Relaxed structures: Fm-3m LaSe(100) on I4/mmm Ba2ZnN2(001)

1 cell of LaSe(100) on 1 of Ba2ZnN2(001), with [01-1] along [010]; the film is strained by −3.6% and −3.6% in the plane and +0.8% along its normal. The learned potential PET-MAD placed the film on the substrate, for up to three pairs of terminations. DFT then relaxed up to 6 Å on each side of the interface, with the rest of the substrate held and the rest of the film rigid, and the same atoms of each slab alone.

The interface (8 Ba, 4 La, 8 N, 4 Se and 4 Zn atoms), relaxed in r2SCAN+rVV10:
28
Lattice="4.1458 0 0 0 4.1458 0 0 0 50.4" pbc="T T F"
Ba 0.011 4.144 7.441
N 2.083 2.071 7.828
Zn 2.076 2.073 9.634
N 2.069 2.079 11.451
Ba 4.143 4.145 11.592
Ba 2.073 2.073 14.026
N 0 0 14.207
Zn 0 0 16.032
N 0 0 17.856
Ba 2.073 2.073 18.038
Ba 0 0 20.483
N 2.073 2.073 20.665
Zn 2.073 2.073 22.489
N 2.073 2.073 24.313
Ba 0 0 24.495
Ba 2.073 2.074 26.922
N 0 0.003 27.148
Zn 4.145 0.003 28.954
Ba 2.072 2.076 30.567
N 4.145 0.003 30.825
La 4.145 0.003 33.153
Se 2.072 2.076 33.684
Se 0 0.002 36.511
La 2.073 2.075 36.743
La 0 0.002 39.726
Se 2.073 2.075 39.674
La 2.072 2.08 42.597
Se 0 0.007 42.944

The strained slab of Fm-3m LaSe(100) alone (4 La and 4 Se atoms), relaxed in r2SCAN+rVV10:
8
Lattice="4.1458 0 0 0 4.1458 0 0 0 23.04" pbc="T T F"
Se 2.071 2.078 6.749
La 4.144 0.005 7.145
La 2.072 2.075 9.975
Se 4.145 0.002 10.064
Se 2.073 2.073 13.013
La 0 4.145 13.065
La 2.072 2.078 15.936
Se 4.145 0.005 16.283
